Relaxed structures: amorphous Hf51Al34Si15 oxide

A learned potential made each cell by melting and quenching, and DFT then relaxed it at 0 K.

A cell of the glass, with its volume free (Al12Hf18O64Si5), relaxed in r2SCAN+rVV10:
99
Lattice="10.6144 0 0 0 10.6144 0 0 0 10.6144" pbc="T T T"
O 8.511 0.812 0.155
Hf 1.575 1.361 0.156
O 8.401 3.675 0.347
O 2.119 8.592 0.26
O 6.473 9.8 0.265
Si 9.35 10.057 0.396
O 5.67 4.514 0.609
O 8.087 6.219 0.647
O 0.265 10.374 0.662
Al 3.907 8.007 0.773
Hf 7.33 8.095 0.96
Al 6.79 0.66 1.211
Hf 4.798 2.839 1.243
Hf 10.327 3.856 1.204
O 3.193 6.449 1.216
O 5.546 7.312 1.303
O 2.486 0.27 1.721
O 8.894 9.278 1.748
Al 1.393 9.401 1.684
O 0.842 5.356 1.764
O 0.778 2.282 1.989
Hf 7.355 4.814 2.032
O 5.189 0.971 2.259
Si 2.021 6.297 2.26
O 3.354 3.487 2.389
O 4.065 8.887 2.416
O 6.375 3.168 2.627
O 7.709 0.795 2.712
O 9.069 4.223 2.702
O 1.409 7.812 2.708
Al 3.854 10.569 2.803
O 6.801 8.815 2.863
Al 5.388 7.713 3.129
O 0.469 10.079 3.271
O 6.791 6.254 3.415
O 2.675 5.695 3.707
Hf 8.395 9.729 3.742
Hf 1.162 1.462 3.822
Si 3.265 4.142 3.841
O 9.403 7.848 3.926
Al 0.45 8.455 4.075
Hf 6.666 1.848 4.153
O 3.037 0.453 4.3
O 4.751 4.025 4.505
O 10.129 2.209 4.555
O 2.129 3.256 4.596
O 4.573 7.498 4.693
Hf 7.984 6.768 5.011
O 8.123 0.687 5.147
O 5.529 0.646 5.204
O 8.864 5.095 5.303
O 7.404 8.786 5.299
O 1.144 7.263 5.449
O 0.098 9.405 5.661
O 7.008 3.135 5.771
Hf 3.139 6.823 5.829
Hf 9.29 3.323 5.919
O 1.464 1.5 6.206
Hf 3.724 0.518 6.293
O 3.274 4.937 6.329
Al 2.057 3.362 6.441
Hf 5.295 4.115 6.421
Si 0.136 7.983 6.526
O 3.893 2.531 6.649
O 6.462 6.153 6.625
Hf 7.094 10.285 6.593
O 0.371 4.073 6.738
O 9.259 7.447 6.65
O 2.332 9.797 6.966
O 5.122 9.897 7.205
Hf 0.455 0.144 7.267
O 9.094 10.115 7.57
O 3.057 7.374 7.701
O 9.418 2.497 7.915
Si 6.745 6.968 8.042
O 7.045 8.598 8.01
O 0.407 8.363 8.093
O 6.926 1.001 8.214
O 1.982 3.193 8.288
Al 8.936 8.42 8.301
O 4.783 3.911 8.483
O 3.885 0.911 8.592
Al 0.265 3.609 8.572
Al 3.577 2.645 8.694
O 8.246 6.674 8.694
Hf 2.449 8.855 8.837
O 7.315 4.242 8.883
O 1.33 0.203 9.064
O 5.67 6.538 9.139
Hf 5.45 10.459 9.162
Hf 7.991 2.299 9.396
Al 5.753 4.862 9.543
O 10.277 4.918 9.62
Al 8.585 5.292 9.777
O 4.271 8.922 9.811
O 8.94 8.843 10.022
O 0.147 2.556 10.139
O 6.109 1.745 10.535
O 3.29 2.473 10.506

A cell of the glass, with its volume free (Al12Hf18O64Si5), relaxed in r2SCAN+rVV10:
99
Lattice="10.5585 0 0 0 10.5585 0 0 0 10.5585" pbc="T T T"
Al 3.727 0.061 0.137
O 3.205 8.801 0.118
O 9.702 10.13 0.051
O 4.993 1.206 0.222
Al 6.35 2.213 0.249
O 1.821 6.66 0.262
Hf 0.897 9.001 0.256
Hf 8.485 6.097 0.73
O 9.828 7.704 0.711
Al 4.795 5.112 0.892
Hf 9.22 1.387 1.038
O 6.576 5.508 0.987
Al 8.53 8.994 1.041
O 4.576 6.894 1.33
O 7.618 2.569 1.542
Si 1.919 5.794 1.613
O 3.159 4.778 1.696
O 5.241 3.536 1.81
O 7.585 7.692 1.772
O 0.502 5.034 1.888
O 3.651 10.35 1.931
O 2.454 2.312 2.042
O 0.142 1.096 2.216
O 1.338 9.154 2.246
O 8.265 10.373 2.233
Al 6.103 6.942 2.282
Hf 3.582 8.426 2.316
O 8.611 4.946 2.445
O 2.156 6.844 2.832
Hf 2.01 0.662 2.876
Hf 6.881 3.769 3.07
Hf 3.65 3.294 3.214
Si 10.061 4.886 3.157
O 5.388 8.269 3.306
O 6.133 5.668 3.493
O 9.568 8.792 3.731
Si 8.569 10.049 3.844
O 4.054 1.332 3.915
O 10.096 3.499 3.966
Hf 0.834 8.005 3.966
O 10.156 6.206 4.138
O 2.775 9.022 4.23
O 7.135 1.928 4.264
O 5.262 3.607 4.504
O 7.134 9.768 4.591
O 1.463 1.476 4.691
O 2.359 4.076 4.653
O 9.316 0.576 4.856
Hf 5.557 0.874 5.008
Al 6.218 8.234 4.958
Al 0.847 3.222 5.139
O 7.751 4.267 5.152
Hf 5.764 5.3 5.544
O 2.05 6.941 5.523
O 7.384 6.892 5.535
O 4.856 7.091 5.523
Al 3.466 8.157 5.63
Hf 8.459 2.391 5.808
O 0.619 8.997 5.808
O 5.007 9.532 5.886
Hf 9.08 5.703 5.975
Hf 0.482 0.409 6.084
O 0.484 4.809 6.135
Al 2.246 5.247 6.189
O 10.397 2.344 6.394
O 3.918 4.755 6.641
O 4.802 1.72 6.691
O 7.641 1.213 7.127
O 2.216 0.738 7.266
O 9.635 7.002 7.317
Hf 0.929 7.58 7.282
O 3.321 8.327 7.408
O 6.257 4.877 7.483
O 8.766 4.107 7.566
Si 3.747 1.126 7.748
Al 4.96 9.099 7.665
O 6.906 9.026 7.76
O 2.091 6.078 7.941
O 10.245 0.272 8.01
Hf 4.59 3.977 8.357
Hf 8.278 0.019 8.644
O 1.108 3.555 8.617
O 4.361 10.463 8.612
O 3.382 2.349 8.759
Al 7.471 4.703 8.782
Al 9.985 3.767 8.901
Hf 1.185 1.621 8.972
O 5.209 7.818 8.999
O 1.272 8.408 8.985
Si 6.834 7.961 9.051
O 7.53 6.524 9.245
Hf 3.188 7.168 9.325
O 6.273 3.529 9.548
O 4.144 5.306 9.745
O 10.029 2.228 9.91
O 7.622 1.162 10.023
O 8.926 4.641 9.983
O 7.54 9.005 10.073
O 1.925 0.401 10.385

A cell of the glass, with its volume free (Al12Hf18O66Si6), relaxed in r2SCAN+rVV10:
102
Lattice="10.6436 0 0 0 10.6436 0 0 0 10.6436" pbc="T T T"
Hf 2.015 5.219 0.1
O 8.024 0.666 0.422
O 5.099 1.592 0.449
O 8.059 3.893 0.426
O 8.822 6.477 0.487
O 7.006 8.773 0.499
Al 9.691 0.196 0.868
O 10.582 1.659 1.05
Hf 3.216 1.356 1.132
Hf 10.3 7.903 1.074
Hf 6.954 2.246 1.238
Si 2.699 8.884 1.209
O 2.111 10.379 1.233
O 0.179 4.405 1.253
Al 4.805 4.907 1.348
O 5.96 6.252 1.324
O 2.206 3.037 1.491
Si 0.62 2.902 1.771
O 1.526 7.955 1.793
O 4.172 8.619 1.761
Hf 8.999 4.914 1.872
O 3.276 5.573 1.952
O 5.762 3.711 2.219
O 9.475 9.642 2.152
O 8.388 2.931 2.731
O 10.026 6.624 2.673
O 6.687 0.909 2.846
O 3.835 1.019 2.879
Hf 5.55 7.652 2.859
O 7.635 7.954 3.123
O 0.285 2.911 3.376
Hf 7.853 9.977 3.444
Al 3.146 5.679 3.688
O 5.838 9.435 3.68
Al 5.057 0.369 3.843
O 8.299 5.04 3.83
O 3.827 7.264 4.144
Hf 6.475 4.045 4.153
O 6.096 6.116 4.205
O 9.418 0.706 4.315
Al 9.312 2.517 4.334
O 4.173 4.38 4.343
Hf 8.923 6.897 4.302
O 1.605 5.233 4.385
Al 1.239 3.478 4.826
O 2.516 2.249 4.903
O 5.35 1.902 4.979
O 9.153 8.95 5.036
O 3.864 10.161 5.115
O 1.049 10.303 5.225
O 7.74 2.576 5.289
Al 2.505 0.577 5.433
Si 10.114 10.319 5.389
O 7.173 10.592 5.54
O 10.38 3.166 5.75
O 10.231 6.323 5.71
Si 6.701 1.468 5.894
Hf 3.89 8.279 5.925
Hf 3.982 3.317 5.998
Al 6.079 6.251 5.995
O 6.032 4.376 6.109
Al 1.284 5.9 6.068
O 7.842 6.75 6.152
O 5.91 8.256 6.316
O 2.075 7.428 6.447
O 2.043 4.147 6.524
O 4.495 6.264 6.822
Hf 7.711 8.962 6.872
O 9.596 10.483 6.899
O 2.907 1.031 7.127
O 6.088 1.399 7.355
Hf 9.301 6.322 7.596
O 0.619 5.756 7.798
Hf 0.405 3.61 7.866
O 10.218 8.116 7.942
O 3.564 8.834 7.887
O 4.319 3.431 8.031
O 0.595 1.677 8.307
O 9.094 4.319 8.323
Si 1.927 0.762 8.412
O 7.844 7.464 8.496
Hf 1.61 7.752 8.504
Al 9.997 9.82 8.535
O 1.234 9.916 8.461
O 8.042 9.98 8.608
Hf 4.593 5.39 8.659
Hf 4.977 1.728 8.979
O 2.831 6.213 9.116
O 6.558 5.222 9.176
Al 7.694 3.899 9.348
Si 4.363 8.811 9.292
O 5.189 7.428 9.417
O 5.36 10.132 9.417
O 1.374 3.87 9.548
O 2.989 1.141 9.607
O 6.749 2.462 9.581
Al 7.104 10.128 10.082
O 2.978 8.659 10.199
O 0.731 6.89 10.259
Hf 7.04 7.002 10.321
O 10.099 9.589 10.332
O 4.079 4.486 10.473
